Relaxed structures from a DFT study of these cases:
- ethanol adsorbed on wurtzite CoO(0001) with 5.7 bridging OH per nm² (a model of cobalt's native oxide)
- the reaction OH* + EtOH → OEt* + H2O (EtOH = ethanol) on wurtzite CoO(0001) with 5.7 bridging OH per nm² (a model of cobalt's native oxide)
- the reaction EtOH → OEt* + H* (by O-H scission; EtOH = ethanol) on wurtzite CoO(0001) with 5.7 bridging OH per nm² (a model of cobalt's native oxide)

They can include metastable forms and reference structures, such as a clean host or a free molecule. Learned potentials proposed many of the starting structures, and made any amorphous part.

A slab (C2Co48H20O56), relaxed in r2SCAN+rVV10 with the first 40 atoms held:
126
Lattice="12.7368 0 0 -6.3684 11.0304 0 0 0 27.5" pbc="T T F"
H 1.754 0.906 6.001
H 8.122 0.905 6.001
H 0.161 3.662 6
H 6.529 3.664 6.001
H -1.429 6.42 6.001
H 4.937 6.42 6.001
H -3.023 9.176 6.001
H 3.343 9.178 6.001
O 1.616 0.842 6.953
O 7.983 0.842 6.953
O 4.662 0.851 7.036
O 11.029 0.853 7.035
O 0.023 3.598 6.952
O 3.07 3.609 7.035
O 6.391 3.6 6.953
O 9.437 3.61 7.036
O -1.568 6.356 6.953
O 1.477 6.366 7.036
O 4.799 6.357 6.953
O 7.845 6.368 7.035
O -3.161 9.113 6.953
O -0.115 9.124 7.035
O 3.206 9.114 6.953
O 6.253 9.126 7.036
Co -0.131 1.685 7.573
Co 6.238 1.686 7.574
Co -1.722 4.443 7.574
Co 4.645 4.444 7.574
Co -3.314 7.199 7.574
Co 3.053 7.201 7.574
Co -4.906 9.958 7.574
Co 1.46 9.959 7.574
Co 3.228 1.888 7.74
Co 9.595 1.89 7.74
Co 1.635 4.645 7.739
Co 8.002 4.647 7.74
Co 0.044 7.403 7.741
Co 6.411 7.405 7.74
Co -1.55 10.16 7.74
Co 4.818 10.162 7.739
O 6.351 1.773 9.515
O -0.079 1.897 9.511
O 4.762 4.537 9.513
O -1.677 4.654 9.51
O 3.171 7.295 9.513
O -3.27 7.421 9.514
O 1.577 10.049 9.513
O -4.855 10.169 9.515
O 3.253 1.793 9.701
O 9.546 1.92 9.703
O 1.656 4.551 9.7
O 7.95 4.677 9.702
O 0.065 7.309 9.701
O 6.357 7.441 9.703
O -1.536 10.061 9.706
O 4.773 10.194 9.703
Co 7.958 0.866 10.13
Co 1.526 0.987 10.131
Co 6.363 3.621 10.133
Co -0.072 3.746 10.127
Co 4.773 6.383 10.134
Co -1.665 6.504 10.119
Co 3.183 9.142 10.132
Co -3.26 9.263 10.159
Co 4.833 0.868 10.397
Co 11.132 1.01 10.395
Co 3.243 3.63 10.389
Co 9.535 3.767 10.394
Co 1.652 6.389 10.387
Co 7.941 6.526 10.388
Co 0.056 9.147 10.392
Co 6.356 9.287 10.405
O 8.054 0.662 12.032
O 1.447 1.09 12.044
O 6.449 3.414 12.036
O -0.161 3.849 12.041
O 4.865 6.18 12.037
O -1.747 6.594 12.031
O 3.279 8.94 12.035
O -3.355 9.365 12.081
O 4.904 0.768 12.395
O 11.095 1.075 12.394
O 3.31 3.541 12.385
O 9.49 3.826 12.393
O 1.724 6.299 12.383
O 7.895 6.581 12.387
O 0.133 9.053 12.387
O 6.322 9.355 12.408
Co 6.577 1.666 12.845
Co -0.025 2.076 12.837
Co 4.98 4.433 12.847
Co -1.632 4.826 12.84
Co 3.393 7.194 12.847
Co -3.222 7.566 12.831
Co 1.802 9.947 12.846
Co 3.187 1.643 12.872
Co 9.374 1.909 12.869
Co 1.581 4.404 12.859
Co 7.773 4.663 12.866
Co -0.009 7.154 12.861
Co 6.187 7.433 12.867
Co -1.604 9.897 12.893
Co 4.6 10.189 12.872
Co -4.805 10.362 12.883
O 0.933 3.132 14.236
O -0.643 5.86 14.23
O -2.186 8.534 14.21
O 2.505 0.426 14.255
O 7.949 1.97 14.26
O 6.353 4.729 14.261
O 4.767 7.497 14.259
O 3.174 10.255 14.258
H 1.532 2.64 14.807
H 7.805 2.729 14.836
H -0.062 5.361 14.814
H 6.214 5.492 14.833
H -1.604 8.012 14.775
H 4.624 8.257 14.835
H 3.028 11.015 14.833
H 5.093 0.455 15.173
C 2.984 0.168 15.567
H 4.233 1.936 15.625
H -3.273 10.119 15.704
C 4.308 0.86 15.82
H 2.233 0.526 16.287
H 4.626 0.728 16.856

A slab (C2Co48H20O56), relaxed in r2SCAN+rVV10 with the first 40 atoms held:
126
Lattice="12.7368 0 0 -6.3684 11.0304 0 0 0 27.5" pbc="T T F"
H 1.754 0.906 6.001
H 8.122 0.905 6.001
H 0.161 3.662 6
H 6.529 3.664 6.001
H -1.429 6.42 6.001
H 4.937 6.42 6.001
H -3.023 9.176 6.001
H 3.343 9.178 6.001
O 1.616 0.842 6.953
O 7.983 0.842 6.953
O 4.662 0.851 7.036
O 11.029 0.853 7.035
O 0.023 3.598 6.952
O 3.07 3.609 7.035
O 6.391 3.6 6.953
O 9.437 3.61 7.036
O -1.568 6.356 6.953
O 1.477 6.366 7.036
O 4.799 6.357 6.953
O 7.845 6.368 7.035
O -3.161 9.113 6.953
O -0.115 9.124 7.035
O 3.206 9.114 6.953
O 6.253 9.126 7.036
Co -0.131 1.685 7.573
Co 6.238 1.686 7.574
Co -1.722 4.443 7.574
Co 4.645 4.444 7.574
Co -3.314 7.199 7.574
Co 3.053 7.201 7.574
Co -4.906 9.958 7.574
Co 1.46 9.959 7.574
Co 3.228 1.888 7.74
Co 9.595 1.89 7.74
Co 1.635 4.645 7.739
Co 8.002 4.647 7.74
Co 0.044 7.403 7.741
Co 6.411 7.405 7.74
Co -1.55 10.16 7.74
Co 4.818 10.162 7.739
O 6.359 1.78 9.521
O -0.08 1.92 9.502
O 4.775 4.519 9.527
O -1.692 4.657 9.522
O 3.159 7.321 9.522
O -3.285 7.404 9.519
O 1.557 10.09 9.528
O -4.857 10.154 9.517
O 3.185 1.817 9.675
O 9.547 1.904 9.687
O 1.643 4.559 9.701
O 7.922 4.656 9.721
O 0.049 7.3 9.695
O 6.355 7.41 9.699
O -1.552 10.031 9.677
O 4.745 10.148 9.699
Co 1.497 0.971 10.138
Co -0.08 3.76 10.144
Co 4.752 6.379 10.128
Co -1.678 6.511 10.147
Co 7.945 0.878 10.187
Co 6.347 3.599 10.225
Co -3.26 9.245 10.184
Co 3.131 9.157 10.202
Co 4.776 0.859 10.281
Co 11.152 0.972 10.324
Co 3.231 3.638 10.391
Co 9.52 3.753 10.356
Co 1.641 6.399 10.388
Co 7.936 6.511 10.41
Co 0.039 9.146 10.386
Co 6.35 9.259 10.379
O 1.387 1.07 12.046
O 4.83 6.181 12.033
O 8.173 0.826 12.13
O 6.49 3.356 12.148
O -0.187 3.85 12.061
O -1.755 6.632 12.06
O 3.137 9.005 12.112
O -3.299 9.393 12.092
O 4.747 0.816 12.212
O 11.136 1.016 12.324
O 0.136 9.055 12.338
O 3.291 3.546 12.383
O 9.484 3.912 12.448
O 1.712 6.296 12.383
O 7.915 6.601 12.412
O 6.299 9.323 12.371
Co 9.529 2.055 12.52
Co 6.472 1.535 12.763
Co 4.963 4.429 12.842
Co 3.363 7.229 12.837
Co -4.822 10.324 12.833
Co 3.119 1.643 12.871
Co -0.048 2.072 12.854
Co 1.57 4.405 12.865
Co 7.75 4.707 12.932
Co -1.603 4.886 12.878
Co -0.002 7.197 12.861
Co 6.176 7.414 12.865
Co -3.207 7.634 12.877
Co 4.584 10.154 12.869
Co -1.525 9.989 13.01
Co 1.709 10.047 13.08
O 6.493 0.04 14.109
O 2.478 0.351 14.246
O 0.938 3.104 14.232
O 4.742 7.529 14.241
O 6.292 4.821 14.255
O -0.62 5.917 14.255
O -2.223 8.624 14.298
O 3.284 10.309 14.345
H 1.507 2.616 14.836
H 6.127 5.587 14.816
H 4.605 8.294 14.813
H 9.692 0.037 14.935
H -0.035 5.436 14.85
H -1.663 8.106 14.886
H -3.326 10.89 14.854
C 6.443 0.218 15.514
H 4.596 1.342 15.513
H 6.055 2.347 15.473
H 7.463 0.327 15.91
C 5.618 1.434 15.893
H -0.351 10.344 15.972
H 5.567 1.553 16.978

A slab (C2Co48H20O56), relaxed in r2SCAN+rVV10 with the first 40 atoms held:
126
Lattice="12.7368 0 0 -6.3684 11.0304 0 0 0 27.5" pbc="T T F"
H 1.754 0.906 6.001
H 8.122 0.905 6.001
H 0.161 3.662 6
H 6.529 3.664 6.001
H -1.429 6.42 6.001
H 4.937 6.42 6.001
H -3.023 9.176 6.001
H 3.343 9.178 6.001
O 1.616 0.842 6.953
O 7.983 0.842 6.953
O 4.662 0.851 7.036
O 11.029 0.853 7.035
O 0.023 3.598 6.952
O 3.07 3.609 7.035
O 6.391 3.6 6.953
O 9.437 3.61 7.036
O -1.568 6.356 6.953
O 1.477 6.366 7.036
O 4.799 6.357 6.953
O 7.845 6.368 7.035
O -3.161 9.113 6.953
O -0.115 9.124 7.035
O 3.206 9.114 6.953
O 6.253 9.126 7.036
Co -0.131 1.685 7.573
Co 6.238 1.686 7.574
Co -1.722 4.443 7.574
Co 4.645 4.444 7.574
Co -3.314 7.199 7.574
Co 3.053 7.201 7.574
Co -4.906 9.958 7.574
Co 1.46 9.959 7.574
Co 3.228 1.888 7.74
Co 9.595 1.89 7.74
Co 1.635 4.645 7.739
Co 8.002 4.647 7.74
Co 0.044 7.403 7.741
Co 6.411 7.405 7.74
Co -1.55 10.16 7.74
Co 4.818 10.162 7.739
O 6.34 1.787 9.509
O -0.027 1.944 9.481
O 4.778 4.541 9.526
O -1.705 4.624 9.528
O -3.283 7.396 9.519
O 3.156 7.356 9.539
O -4.86 10.148 9.519
O 1.557 10.067 9.528
O 3.2 1.832 9.675
O 9.55 1.913 9.69
O 1.664 4.579 9.703
O 7.947 4.635 9.727
O 0.037 7.277 9.692
O 6.359 7.403 9.703
O -1.562 10.028 9.676
O 4.733 10.128 9.704
Co 7.945 0.884 10.124
Co 1.523 0.968 10.133
Co -0.063 3.776 10.132
Co 4.742 6.396 10.136
Co -1.686 6.479 10.143
Co 11.18 0.989 10.236
Co 6.348 3.606 10.205
Co -3.265 9.234 10.184
Co 4.777 0.857 10.283
Co 3.118 9.172 10.274
Co 3.244 3.65 10.398
Co 9.527 3.733 10.44
Co 1.644 6.411 10.395
Co 7.942 6.49 10.404
Co 0.027 9.126 10.363
Co 6.349 9.251 10.379
O 8.071 0.837 12.038
O 1.443 1.055 12.04
O -0.13 3.89 12.047
O 4.803 6.214 12.05
O 6.46 3.359 12.128
O -1.778 6.555 12.059
O -3.312 9.349 12.096
O 4.729 0.779 12.214
O 11.275 1.072 12.185
O 3.139 9.12 12.238
O 0.102 9.008 12.315
O 3.31 3.558 12.389
O 1.733 6.348 12.397
O 7.922 6.542 12.405
O 6.308 9.307 12.382
O 9.492 3.723 12.491
Co 6.433 1.548 12.746
Co 9.564 1.786 12.795
Co 0.033 2.113 12.814
Co 4.976 4.453 12.846
Co -4.809 10.317 12.842
Co 4.646 10.264 12.794
Co 3.135 1.651 12.884
Co 1.607 4.451 12.871
Co 7.791 4.624 12.916
Co -1.639 4.794 12.871
Co -0.035 7.145 12.855
Co 3.376 7.295 12.87
Co 6.205 7.389 12.855
Co -3.211 7.585 12.872
Co -1.555 9.953 13.006
Co 1.59 10.116 13.018
O 6.465 0.022 14.122
O 9.636 0.122 14.071
O 0.979 3.136 14.228
O 6.329 4.8 14.247
O -0.646 5.853 14.242
O 2.489 0.344 14.258
O 4.794 7.53 14.266
O -2.231 8.578 14.296
H 1.548 2.645 14.832
H -0.056 5.368 14.83
H 6.197 5.568 14.814
H -1.667 8.056 14.877
H 4.774 8.263 14.888
H -3.322 10.884 14.873
H 9.735 0.185 15.024
H 6.031 2.363 15.421
C 6.439 0.241 15.523
H 4.582 1.346 15.514
H 7.465 0.381 15.893
C 5.609 1.46 15.875
H -0.335 10.377 16.016
H 5.574 1.611 16.957

A slab (C2Co48H22O57), relaxed in r2SCAN+rVV10 with the first 40 atoms held:
129
Lattice="12.7368 0 0 -6.3684 11.0304 0 0 0 27.5" pbc="T T F"
H 1.754 0.906 6
H 8.122 0.905 6.001
H 0.161 3.662 6
H 6.529 3.664 6.001
H -1.429 6.42 6.001
H 4.937 6.42 6
H -3.023 9.176 6.001
H 3.343 9.177 6.001
O 1.616 0.841 6.953
O 7.983 0.842 6.953
O 4.662 0.851 7.036
O 11.029 0.853 7.035
O 0.023 3.599 6.952
O 3.07 3.609 7.035
O 6.391 3.6 6.953
O 9.437 3.61 7.036
O -1.568 6.356 6.953
O 1.477 6.366 7.035
O 4.799 6.357 6.953
O 7.845 6.368 7.035
O -3.161 9.113 6.953
O -0.115 9.124 7.035
O 3.206 9.114 6.953
O 6.253 9.125 7.036
Co -0.131 1.685 7.573
Co 6.237 1.686 7.574
Co -1.722 4.443 7.574
Co 4.645 4.444 7.574
Co -3.314 7.199 7.574
Co 3.053 7.201 7.574
Co -4.906 9.958 7.574
Co 1.461 9.959 7.574
Co 3.227 1.888 7.74
Co 9.595 1.89 7.74
Co 1.635 4.645 7.739
Co 8.002 4.647 7.74
Co 0.044 7.403 7.741
Co 6.411 7.405 7.739
Co -1.549 10.16 7.74
Co 4.818 10.162 7.739
O 6.342 1.824 9.53
O -0.087 1.894 9.511
O 4.765 4.52 9.523
O -1.668 4.675 9.503
O 3.169 7.287 9.515
O -3.273 7.417 9.515
O 1.573 10.06 9.512
O -4.868 10.157 9.515
O 3.234 1.758 9.692
O 9.539 1.904 9.694
O 1.629 4.559 9.689
O 7.945 4.674 9.71
O 0.061 7.316 9.704
O 6.35 7.427 9.701
O -1.527 10.076 9.704
O 4.766 10.18 9.7
Co 7.936 0.879 10.132
Co 1.505 0.971 10.141
Co -0.085 3.74 10.131
Co 4.766 6.373 10.139
Co -1.667 6.515 10.138
Co 3.172 9.139 10.128
Co -3.255 9.265 10.132
Co 6.365 3.646 10.228
Co 3.211 3.61 10.329
Co 4.836 0.882 10.398
Co 11.125 0.997 10.387
Co 9.547 3.759 10.356
Co 1.644 6.39 10.392
Co 7.937 6.525 10.397
Co 0.058 9.153 10.393
Co 6.346 9.269 10.402
O 8.002 0.672 12.032
O -0.178 3.826 12.043
O 4.883 6.168 12.046
O 3.253 8.928 12.03
O -3.328 9.392 12.047
O 1.406 1.065 12.057
O -1.756 6.616 12.055
O 6.488 3.551 12.171
O 3.191 3.487 12.3
O 9.56 3.783 12.331
O 4.925 0.823 12.4
O 11.087 1.041 12.38
O 1.715 6.287 12.386
O 7.905 6.619 12.396
O 0.121 9.056 12.389
O 6.306 9.329 12.402
Co 4.85 4.4 12.748
Co -1.624 4.832 12.837
Co 3.387 7.183 12.836
Co -3.215 7.618 12.845
Co 1.788 9.958 12.842
Co 3.156 1.609 12.852
Co 6.593 1.736 12.905
Co 9.376 1.885 12.853
Co -0.057 2.057 12.85
Co 1.537 4.391 12.876
Co 7.926 4.707 12.911
Co -0.01 7.159 12.867
Co 6.194 7.419 12.903
Co -1.589 9.946 12.872
Co 4.585 10.164 12.869
Co -4.823 10.328 12.856
O 2.536 0.336 14.244
O -0.645 5.865 14.232
O 4.738 7.507 14.248
O -2.232 8.653 14.239
O 8.011 1.972 14.273
O 0.903 3.104 14.253
O 3.156 10.256 14.252
O 5.092 4.02 14.684
H 1.488 2.609 14.837
H 7.954 2.795 14.789
O 7.474 4.666 14.808
H -0.078 5.372 14.834
H -1.65 8.164 14.831
H 4.589 8.269 14.819
H -3.247 10.873 14.828
H 3.011 11.026 14.814
H 6.068 4.336 14.9
H 3.22 4.688 15.181
H 7.8 5.38 15.361
C 4.147 4.398 15.691
H 3.535 2.372 16.08
H 4.518 5.284 16.214
C 3.893 3.244 16.635
H 4.81 2.96 17.154
H 3.141 3.514 17.38
